Relaxed structures from a DFT study of C on Si's site next to interstitial Cu in SiO2 (P3221)

They can include metastable forms, forms that only their symmetry keeps from distorting, and reference structures, such as a clean host or a free molecule. Many lattices were held, and may come from another functional. Learned potentials proposed many of the starting structures, and made any amorphous part.

A supercell with the defect (1 C, 1 Cu, 96 O and 47 Si atoms, charge +2, net moment 1 μB), relaxed in HSE06:
145
Lattice="-12.2981 4.2602 0 -2.4596 -12.7805 0 7.3788 4.2602 10.8321" pbc="T T T"
Si -8.579 -6.266 0.005
Si -3.632 -6.257 0.044
Si -1.199 -1.976 0.032
Si -13.483 -6.353 0.058
O -4.696 -10.173 0.613
O -7.128 -6.033 0.65
O -9.564 -1.79 0.632
O -4.634 -1.785 0.587
O -2.184 -5.977 0.694
O -7.121 2.455 0.658
O -12.119 -6.277 0.906
O 0.181 -1.646 0.871
O -9.599 1.669 0.987
O -12.029 -2.582 1.087
O -7.093 -2.452 1.144
O -2.291 -11.131 1.158
O -9.573 -6.823 1.176
O -4.653 -6.731 1.199
O -2.208 -2.517 1.165
O -4.634 1.799 1.157
Si -3.727 -10.679 1.753
Si -1.155 -6.57 1.783
Si -6.12 -6.506 1.818
Si -3.687 -2.303 1.769
Si -8.546 -2.228 1.797
Si -10.943 1.865 1.812
Si -6.094 2.001 1.812
Si -10.94 -6.536 1.941
O -11.501 0.452 2.334
O -1.71 -7.968 2.376
O -4.191 -3.666 2.438
O -1.746 0.64 2.401
O -6.622 -7.898 2.455
O -9.014 -3.609 2.486
O -6.544 0.602 2.467
Cu -0.108 -0.377 2.573
O -8.513 -1.067 2.925
O -3.638 -1.15 2.917
O -8.76 4.834 2.875
O -3.589 -9.675 2.982
O -1.024 -5.535 3.015
O -10.868 -5.378 3.033
O -6.087 -5.388 2.981
O 1.396 -1.283 2.981
O -6.034 3.124 2.972
Si -7.539 -8.529 3.618
Si -2.594 -8.544 3.587
Si -0.095 -4.352 3.575
Si -5.122 -4.268 3.617
Si -7.552 0.036 3.589
Si -2.737 -0.027 3.582
Si -9.915 -4.225 3.665
C -9.414 4.655 3.96
O -8.445 1.282 4.145
O -1.025 -3.173 4.172
O 1.855 1.141 4.208
O -8.478 -7.407 4.298
O -3.484 -7.424 4.292
O -10.863 -3.109 4.317
O -6.016 -3.093 4.26
O -3.595 1.09 4.298
O -1.546 -0.674 4.49
O -1.602 -9.264 4.644
O -4.162 -4.913 4.742
O -4.117 3.613 4.749
O -8.987 -4.879 4.804
O 0.876 -4.853 4.756
O -6.716 -0.606 4.807
O -9.018 3.819 4.827
Si -1.154 -2.049 5.316
Si -8.49 -6.267 5.447
Si -3.59 -6.259 5.409
Si -6.122 -1.977 5.419
Si -8.528 2.292 5.383
Si -3.636 2.251 5.443
Si 1.424 2.257 5.43
Si 1.366 -6.222 5.451
O -2.129 -5.976 6.019
O -4.667 -1.668 6.037
O 0.237 -1.719 6.031
O -2.15 2.408 6.032
O -7.025 -6.054 6.061
O -9.493 -1.716 6.122
O -7.118 2.515 6.096
O 2.802 2.56 6.159
O -2.243 -2.451 6.414
O 0.313 1.612 6.385
O 2.685 -2.434 6.453
O -4.565 -6.77 6.588
O 0.335 -6.684 6.594
O -7.061 -2.523 6.61
O -4.652 1.792 6.599
O -7.046 6.034 6.612
Si -6.023 -6.54 7.226
Si -1.14 -6.476 7.191
Si -3.653 -2.217 7.164
Si 1.254 -2.228 7.173
Si -1.095 1.921 7.153
Si -8.501 -2.257 7.273
Si -6.097 2.034 7.269
Si 3.821 2.011 7.301
O -1.616 -7.893 7.789
O -4.161 -3.597 7.819
O 0.739 -3.608 7.817
O 3.257 -7.897 7.909
O -1.586 0.565 7.863
O 3.263 0.622 7.881
O -4.085 4.862 7.874
O -6.576 0.661 7.957
O -3.515 -1.13 8.344
O 1.372 -1.129 8.337
O -0.952 3.075 8.258
O -5.975 -5.416 8.384
O -1.137 -5.366 8.363
O -6.035 3.194 8.387
O 3.902 -5.423 8.454
O 3.88 3.101 8.476
Si -0.09 4.251 8.937
Si -5.036 -4.264 8.997
Si -0.204 -4.213 8.984
Si -2.588 0.004 9.006
Si 2.301 -0.009 9.022
Si -5.04 4.283 9.033
Si 2.318 -8.488 9.074
Si -7.481 -0.016 9.111
O -1.141 -3.076 9.633
O 1.34 1.122 9.645
O -3.525 1.178 9.584
O -1.047 5.387 9.561
O 1.357 -7.344 9.668
O -5.985 -3.168 9.711
O -5.904 5.479 9.696
O 3.859 -3.168 9.771
O -4.079 -4.888 10.139
O 0.809 3.648 10.129
O 0.719 -4.829 10.154
O -1.759 -0.618 10.247
O 3.223 -0.644 10.179
O -4.15 3.638 10.206
O -6.543 -0.675 10.273
O 5.693 3.7 10.276
Si -1.144 6.477 10.742
Si 1.228 -6.203 10.792
Si -3.628 2.237 10.8
Si 1.278 2.26 10.79
